Relaxed surfaces of Si (Fd-3m)

Miller indices refer to the conventional cell with roughly a = 5.4 Å. A slab's termination, or an adsorbate's site, needn't be the most stable one. Unless it was free, the lattice is the bulk crystal's, which may come from another functional.

A (100) slab (Si24), relaxed in r2SCAN+rVV10:
24
Lattice="3.8435 0 0 0 7.6869 0 0 0 28.6675" pbc="T T F"
Si 3.836 1.426 6.801
Si 3.836 3.617 7.444
Si 1.915 1.068 8.164
Si 1.915 4.689 8.187
Si 1.915 6.729 9.42
Si 1.915 2.826 9.725
Si 3.836 6.701 10.819
Si 3.836 2.901 11.051
Si 3.836 0.902 12.257
Si 3.836 4.86 12.323
Si 1.915 0.915 13.606
Si 1.915 4.841 13.689
Si 1.915 2.838 14.963
Si 1.915 6.764 15.047
Si 3.836 2.819 16.329
Si 3.836 6.777 16.396
Si 3.836 4.778 17.602
Si 3.836 0.978 17.834
Si 1.915 4.853 18.928
Si 1.915 0.95 19.233
Si 1.915 2.99 20.465
Si 1.915 6.611 20.489
Si 3.836 4.062 21.209
Si 3.836 6.253 21.852

A (111) slab (Si10), relaxed in r2SCAN+rVV10:
10
Lattice="3.8435 0 0 -1.9217 3.3285 0 0 0 27.0572" pbc="T T F"
Si 1.922 2.219 7.008
Si 0 1.11 7.63
Si 0 1.11 10.009
Si 1.922 0 10.779
Si 1.922 0 13.138
Si 1.922 2.219 13.919
Si 1.922 2.219 16.279
Si 0 1.11 17.048
Si 0 1.11 19.427
Si 1.922 0 20.049

A (211) slab (Si28), relaxed in r2SCAN+rVV10:
28
Lattice="3.8435 0 0 0 9.4145 0 0 0 29.2531" pbc="T T F"
Si 2.883 1.239 7.73
Si 0.961 6.885 7.85
Si 0.961 9.307 7.99
Si 2.883 5.919 8.841
Si 2.883 3.383 9.029
Si 0.961 0.452 10.298
Si 0.961 2.804 10.269
Si 2.883 6.608 11.168
Si 2.883 8.978 11.32
Si 0.961 5.911 12.348
Si 0.961 3.577 12.457
Si 2.883 2.743 13.521
Si 2.883 0.373 13.553
Si 0.961 6.677 14.582
Si 0.961 9.014 14.672
Si 2.883 3.533 15.732
Si 2.883 5.904 15.7
Si 0.961 2.7 16.796
Si 0.961 0.366 16.905
Si 2.883 6.713 17.933
Si 2.883 9.083 18.085
Si 0.961 3.473 18.984
Si 0.961 5.824 18.955
Si 2.883 2.894 20.224
Si 2.883 0.357 20.412
Si 0.961 6.384 21.263
Si 0.961 8.806 21.403
Si 2.883 5.037 21.523

A (211) slab (Si28), relaxed in r2SCAN+rVV10:
28
Lattice="3.8435 0 0 0 9.4145 0 0 0 29.2531" pbc="T T F"
Si 2.883 1.491 7.231
Si 0.961 0.204 7.815
Si 0.961 7.326 8.38
Si 2.883 5.996 8.925
Si 2.883 3.348 8.953
Si 0.961 0.38 10.221
Si 0.961 2.78 10.216
Si 2.883 6.64 11.248
Si 2.883 9.004 11.316
Si 0.961 3.543 12.425
Si 0.961 5.883 12.383
Si 2.883 0.39 13.538
Si 2.883 2.748 13.52
Si 0.961 6.672 14.604
Si 0.961 9.019 14.649
Si 2.883 3.528 15.733
Si 2.883 5.886 15.715
Si 0.961 2.734 16.828
Si 0.961 0.393 16.871
Si 2.883 6.687 17.937
Si 2.883 9.051 18.005
Si 0.961 3.496 19.037
Si 0.961 5.897 19.032
Si 2.883 0.281 20.329
Si 2.883 2.928 20.301
Si 0.961 8.365 20.874
Si 0.961 6.072 21.438
Si 2.883 4.785 22.023

A (210) slab (Si52), relaxed in r2SCAN+rVV10:
52
Lattice="5.4355 0 0 0 12.1541 0 0 0 29.5203" pbc="T T F"
Si 5.345 1.485 7.061
Si 4.897 9.358 7.734
Si 1.671 3.059 8.035
Si 0.437 11.533 7.954
Si 2.325 5.354 8.157
Si 3.546 1.657 8.614
Si 0.775 7.309 8.626
Si 2.341 11.846 9.228
Si 4.513 5.739 9.275
Si 3.604 9.901 9.721
Si 0.593 4.021 9.956
Si 2.072 8.168 10.449
Si 4.777 2.113 10.563
Si 0.779 0.273 11.021
Si 3.398 6.403 11.221
Si 4.814 10.605 11.632
Si 2.025 4.584 11.775
Si 0.745 8.816 12.285
Si 3.397 2.74 12.367
Si 2.047 0.897 12.927
Si 4.837 6.998 12.964
Si 3.451 11.24 13.464
Si 0.709 5.159 13.622
Si 2.108 9.418 14.105
Si 4.758 3.35 14.199
Si 0.688 1.519 14.76
Si 3.453 7.596 14.76
Si 4.758 11.842 15.321
Si 2.108 5.774 15.415
Si 0.709 10.034 15.899
Si 3.451 3.953 16.056
Si 2.047 2.142 16.594
Si 4.837 8.195 16.556
Si 3.397 0.298 17.154
Si 0.745 6.376 17.235
Si 2.025 10.609 17.745
Si 4.814 4.587 17.888
Si 3.398 8.79 18.3
Si 0.779 2.765 18.499
Si 4.777 0.925 18.958
Si 2.072 7.025 19.071
Si 0.593 11.172 19.564
Si 3.604 5.292 19.8
Si 4.513 9.453 20.245
Si 2.341 3.347 20.292
Si 3.546 1.381 20.906
Si 0.775 7.883 20.894
Si 2.325 9.839 21.363
Si 1.671 12.134 21.486
Si 0.437 3.66 21.566
Si 4.897 5.834 21.787
Si 5.345 1.553 22.459

A (211) slab (Si56), relaxed in r2SCAN+rVV10:
56
Lattice="7.6869 0 0 0 9.4145 0 0 0 28.1436" pbc="T T F"
Si 4.805 0.29 6.626
Si 0.276 2.738 6.894
Si 0.912 0.613 7.39
Si 5.692 2.246 7.378
Si 2.871 6.634 7.59
Si 6.635 8.948 7.911
Si 2.944 8.998 7.934
Si 6.745 6.709 8.453
Si 0.925 3.536 9.036
Si 1.133 5.884 9.009
Si 4.662 5.893 8.963
Si 4.798 3.55 9.081
Si 2.858 2.712 10.114
Si 2.902 0.371 10.156
Si 6.757 0.403 10.169
Si 6.736 2.779 10.237
Si 4.841 6.673 11.243
Si 0.97 6.675 11.253
Si 0.981 9.023 11.279
Si 4.83 9.026 11.271
Si 2.873 3.528 12.346
Si 2.899 5.884 12.35
Si 6.752 5.881 12.37
Si 6.715 3.532 12.452
Si 0.968 0.396 13.495
Si 4.809 0.39 13.492
Si 0.97 2.747 13.509
Si 4.778 2.742 13.502
Si 2.884 6.668 14.579
Si 6.764 6.673 14.586
Si 2.886 9.019 14.593
Si 6.733 9.025 14.596
Si 4.826 5.882 15.636
Si 0.956 3.531 15.738
Si 4.789 3.534 15.719
Si 0.981 5.886 15.742
Si 2.873 0.391 16.809
Si 6.711 0.389 16.817
Si 2.884 2.739 16.835
Si 6.701 2.742 16.845
Si 4.805 6.635 17.851
Si 0.953 9.043 17.933
Si 4.784 9.011 17.919
Si 0.996 6.703 17.974
Si 6.743 5.864 19.007
Si 2.721 3.531 19.079
Si 6.879 3.521 19.125
Si 2.93 5.878 19.052
Si 4.796 2.706 19.635
Si 0.91 0.416 20.154
Si 4.906 0.466 20.178
Si 0.983 2.78 20.498
Si 5.85 7.168 20.71
Si 2.943 8.802 20.698
Si 3.579 6.676 21.194
Si 6.736 9.124 21.462

A (210) slab (Si26), relaxed in r2SCAN+rVV10:
26
Lattice="5.4355 0 0 -2.7177 6.077 0 0 0 28.9126" pbc="T T F"
Si -0.176 1.482 6.989
Si 2.925 5.405 7.807
Si 1.791 3.154 8.026
Si 3.459 1.555 8.597
Si -0.635 5.737 9.219
Si 0.658 3.914 9.936
Si -0.731 2.111 10.532
Si 0.692 0.309 11.067
Si 2.054 4.562 11.711
Si 3.379 2.733 12.361
Si 2.021 0.902 12.931
Si 0.689 5.171 13.535
Si -0.667 3.35 14.156
Si 0.667 1.512 14.757
Si 2.028 5.767 15.378
Si 3.415 3.96 15.981
Si 2.057 2.129 16.552
Si 3.381 0.299 17.202
Si -0.692 4.553 17.845
Si 0.731 2.751 18.381
Si 4.778 0.948 18.976
Si -2.082 5.201 19.693
Si 1.976 3.306 20.315
Si 3.645 1.707 20.887
Si -0.207 5.534 21.106
Si 0.176 3.379 21.923

A (100) slab (Si32), relaxed in r2SCAN+rVV10 with the first 8 atoms held:
32
Lattice="3.8435 0 0 0 7.6869 0 0 0 34.103" pbc="T T F"
Si 1.922 2.883 15.013
Si 1.922 6.726 15.013
Si 0 2.883 16.372
Si 0 6.726 16.372
Si 0 0.961 17.731
Si 0 4.804 17.731
Si 1.922 0.961 19.09
Si 1.922 4.804 19.09
Si 0 1.442 6.795
Si 0 3.629 7.456
Si 1.922 1.072 8.155
Si 1.922 4.701 8.204
Si 1.922 6.746 9.432
Si 1.922 2.821 9.722
Si 0 6.724 10.835
Si 0 2.89 11.045
Si 0 0.919 12.295
Si 0 4.854 12.299
Si 1.922 0.94 13.653
Si 1.922 4.825 13.656
Si 1.922 2.903 20.45
Si 1.922 6.706 20.447
Si 0 2.925 21.808
Si 0 6.677 21.804
Si 0 0.953 23.058
Si 0 4.806 23.268
Si 1.922 1.023 24.381
Si 1.922 4.784 24.671
Si 1.922 2.771 25.948
Si 1.922 6.83 25.899
Si 0 0.215 26.647
Si 0 2.402 27.308
